Relaxed structures: Fm-3m CaS(100) on P-3m1 SrMg2Bi2(0001)

6 cells of CaS(100) on 5 of SrMg2Bi2(0001), with [01-1] along [1-100]; the film is strained by +3.3% and −0.6% in the plane and −0.3% along its normal. The learned potential PET-MAD placed the film on the substrate, for up to three pairs of terminations. DFT then relaxed up to 6 Å on each side of the interface, with the rest of the substrate held and the rest of the film rigid, and the same atoms of each slab alone.

The interface (30 Bi, 42 Ca, 30 Mg, 42 S and 15 Sr atoms), relaxed in r2SCAN+rVV10:
159
Lattice="0 8.3066 0 -11.9895 -4.1533 0 0 0 56" pbc="T T F"
Mg -9.594 -2.765 7.505
Mg -7.196 1.388 7.505
Mg -2.4 1.388 7.505
Mg -4.798 5.541 7.505
Mg -0.003 5.541 7.505
Bi -7.194 -1.383 8.077
Bi -9.592 2.771 8.077
Bi -4.796 2.771 8.077
Bi 0 2.771 8.077
Bi -2.398 6.924 8.077
Sr -11.986 -4.151 10.206
Sr -9.588 0.002 10.206
Sr -4.792 0.002 10.206
Sr -7.19 4.156 10.206
Sr -2.394 4.156 10.206
Bi -9.592 -2.769 12.235
Bi -7.194 1.384 12.235
Bi -2.398 1.384 12.235
Bi -4.796 5.538 12.235
Bi 0 5.538 12.235
Mg -7.194 -1.384 13.196
Mg -9.592 2.769 13.196
Mg -4.796 2.769 13.196
Mg 0 2.769 13.196
Mg -2.398 6.922 13.196
Mg -9.592 -2.769 15.186
Mg -7.194 1.384 15.186
Mg -2.398 1.384 15.186
Mg -4.796 5.538 15.186
Mg 0 5.538 15.186
Bi -7.194 -1.384 16.147
Bi -9.592 2.769 16.147
Bi -4.796 2.769 16.147
Bi 0 2.769 16.147
Bi -2.398 6.922 16.147
Sr -9.592 0 18.161
Sr -4.796 0 18.161
Sr 0 0 18.161
Sr -7.194 4.153 18.161
Sr -2.398 4.153 18.161
Bi -9.592 -2.769 20.174
Bi -7.194 1.384 20.174
Bi -2.398 1.384 20.174
Bi -4.796 5.538 20.174
Bi 0 5.538 20.174
Mg -7.194 -1.384 21.135
Mg -9.592 2.769 21.135
Mg -4.796 2.769 21.135
Mg 0 2.769 21.135
Mg -2.398 6.922 21.135
Mg -9.592 -2.769 23.125
Mg -7.194 1.384 23.125
Mg -2.398 1.384 23.125
Mg -4.796 5.538 23.125
Mg 0 5.538 23.125
Bi -7.194 -1.384 24.086
Bi -9.592 2.769 24.086
Bi -4.796 2.769 24.086
Bi 0 2.769 24.086
Bi -2.398 6.922 24.086
Sr -9.614 -0.008 26.036
Sr -7.173 4.145 26.036
Sr -4.772 0.033 26.135
Sr -0.026 0.033 26.135
Sr -2.399 4.113 26.091
Bi -9.376 -2.773 28.127
Bi -7.412 1.381 28.128
Bi -4.704 5.53 28.122
Bi -0.097 5.53 28.122
Bi -2.4 1.478 28.372
Mg -11.623 -1.276 29.003
Mg -6.949 -1.297 28.992
Mg -9.841 2.855 28.992
Mg -5.16 2.876 29.001
Mg -2.4 7.001 29.026
S -10.539 -1.113 31.469
S -6.459 -1.132 31.501
Ca -8.317 0.975 31.461
S -10.335 3.021 31.501
S -6.256 3.041 31.469
Ca -8.476 5.127 31.461
Ca -4.387 5.129 31.538
Ca -0.418 5.129 31.537
Ca -4.284 0.97 31.556
Ca -0.523 0.971 31.555
S -2.403 7.155 31.573
S -2.403 3.12 31.693
Ca -10.419 -1.104 34.316
Ca -6.417 -1.115 34.341
S -4.403 0.944 34.348
S -0.403 0.944 34.348
S -8.389 0.968 34.306
Ca -10.378 3.039 34.34
Ca -6.376 3.049 34.316
S -8.406 5.121 34.306
Ca -2.403 3.067 34.382
S -4.422 5.148 34.371
S -0.383 5.148 34.371
Ca -2.403 7.18 34.385
S -10.396 -1.107 37.168
S -6.399 -1.107 37.168
Ca -8.398 0.969 37.168
Ca -4.401 0.969 37.168
Ca -0.404 0.969 37.168
S -10.396 3.046 37.168
S -6.399 3.046 37.168
S -2.403 3.046 37.168
Ca -8.398 5.123 37.168
Ca -4.401 5.123 37.168
Ca -0.404 5.123 37.168
S -2.403 7.199 37.168
Ca -10.396 -1.107 40.002
Ca -6.399 -1.107 40.002
S -8.398 0.969 40.002
S -4.401 0.969 40.002
S -0.404 0.969 40.002
Ca -10.396 3.046 40.002
Ca -6.399 3.046 40.002
Ca -2.403 3.046 40.002
S -8.398 5.123 40.002
S -4.401 5.123 40.002
S -0.404 5.123 40.002
Ca -2.403 7.199 40.002
S -10.396 -1.107 42.836
S -6.399 -1.107 42.836
Ca -8.398 0.969 42.836
Ca -4.401 0.969 42.836
Ca -0.404 0.969 42.836
S -10.396 3.046 42.836
S -6.399 3.046 42.836
S -2.403 3.046 42.836
Ca -8.398 5.123 42.836
Ca -4.401 5.123 42.836
Ca -0.404 5.123 42.836
S -2.403 7.199 42.836
S -8.397 0.968 45.645
S -4.401 0.969 45.645
S -0.404 0.968 45.645
S -8.397 5.122 45.645
S -4.401 5.122 45.645
S -0.404 5.122 45.645
Ca -10.393 -1.108 45.68
Ca -6.396 -1.108 45.68
Ca -10.393 3.046 45.68
Ca -6.396 3.046 45.68
Ca -2.4 3.045 45.68
Ca -2.4 7.199 45.68
Ca -8.394 0.966 48.422
Ca -4.397 0.966 48.422
Ca -0.401 0.966 48.422
Ca -8.394 5.12 48.422
Ca -4.397 5.12 48.422
Ca -0.401 5.12 48.422
S -10.393 -1.109 48.505
S -6.396 -1.109 48.505
S -10.393 3.044 48.505
S -6.396 3.044 48.505
S -2.4 3.044 48.505
S -2.4 7.197 48.505

The strained slab of Fm-3m CaS(100) alone (42 Ca and 42 S atoms), relaxed in r2SCAN+rVV10:
84
Lattice="0 8.3066 0 -11.9895 -4.1533 0 0 0 30.24" pbc="T T F"
S -10.393 -1.112 6.618
S -6.396 -1.111 6.618
S -10.393 3.042 6.618
S -6.395 3.042 6.617
S -2.4 3.042 6.617
S -2.4 7.196 6.618
Ca -8.395 0.965 6.703
Ca -4.398 0.964 6.703
Ca -0.402 0.964 6.702
Ca -8.393 5.118 6.702
Ca -4.398 5.118 6.702
Ca -0.402 5.117 6.703
Ca -10.394 -1.11 9.443
Ca -6.397 -1.112 9.443
Ca -10.394 3.043 9.443
Ca -6.397 3.042 9.443
Ca -2.4 3.044 9.443
Ca -2.402 7.197 9.443
S -8.398 0.967 9.476
S -4.401 0.967 9.476
S -0.405 0.967 9.474
S -8.399 5.12 9.475
S -4.401 5.121 9.475
S -0.404 5.12 9.476
S -10.396 -1.109 12.287
S -6.4 -1.109 12.287
Ca -8.398 0.968 12.287
Ca -4.402 0.968 12.287
Ca -0.405 0.968 12.287
S -10.396 3.045 12.287
S -6.4 3.045 12.287
S -2.403 3.045 12.287
Ca -8.398 5.121 12.287
Ca -4.402 5.121 12.287
Ca -0.405 5.121 12.287
S -2.403 7.198 12.287
Ca -10.396 -1.109 15.121
Ca -6.4 -1.109 15.121
S -8.398 0.968 15.121
S -4.402 0.968 15.121
S -0.405 0.968 15.121
Ca -10.396 3.045 15.121
Ca -6.4 3.045 15.121
Ca -2.403 3.045 15.121
S -8.398 5.121 15.121
S -4.402 5.121 15.121
S -0.405 5.121 15.121
Ca -2.403 7.198 15.121
S -10.396 -1.109 17.955
S -6.4 -1.109 17.955
Ca -8.398 0.968 17.955
Ca -4.402 0.968 17.955
Ca -0.405 0.968 17.955
S -10.396 3.045 17.955
S -6.4 3.045 17.955
S -2.403 3.045 17.955
Ca -8.398 5.121 17.955
Ca -4.402 5.121 17.955
Ca -0.405 5.121 17.955
S -2.403 7.198 17.955
Ca -10.393 -1.109 20.799
Ca -6.397 -1.109 20.799
S -8.398 0.967 20.764
S -4.401 0.967 20.764
S -0.405 0.967 20.764
Ca -10.393 3.044 20.799
Ca -6.397 3.044 20.799
Ca -2.4 3.044 20.799
S -8.398 5.12 20.764
S -4.401 5.12 20.764
S -0.405 5.12 20.764
Ca -2.4 7.197 20.799
Ca -8.394 0.965 23.54
Ca -4.398 0.965 23.54
Ca -0.401 0.965 23.54
Ca -8.394 5.118 23.54
Ca -4.398 5.118 23.54
Ca -0.401 5.118 23.54
S -10.393 -1.11 23.623
S -6.397 -1.111 23.623
S -10.393 3.043 23.623
S -6.397 3.043 23.623
S -2.4 3.043 23.623
S -2.4 7.196 23.623
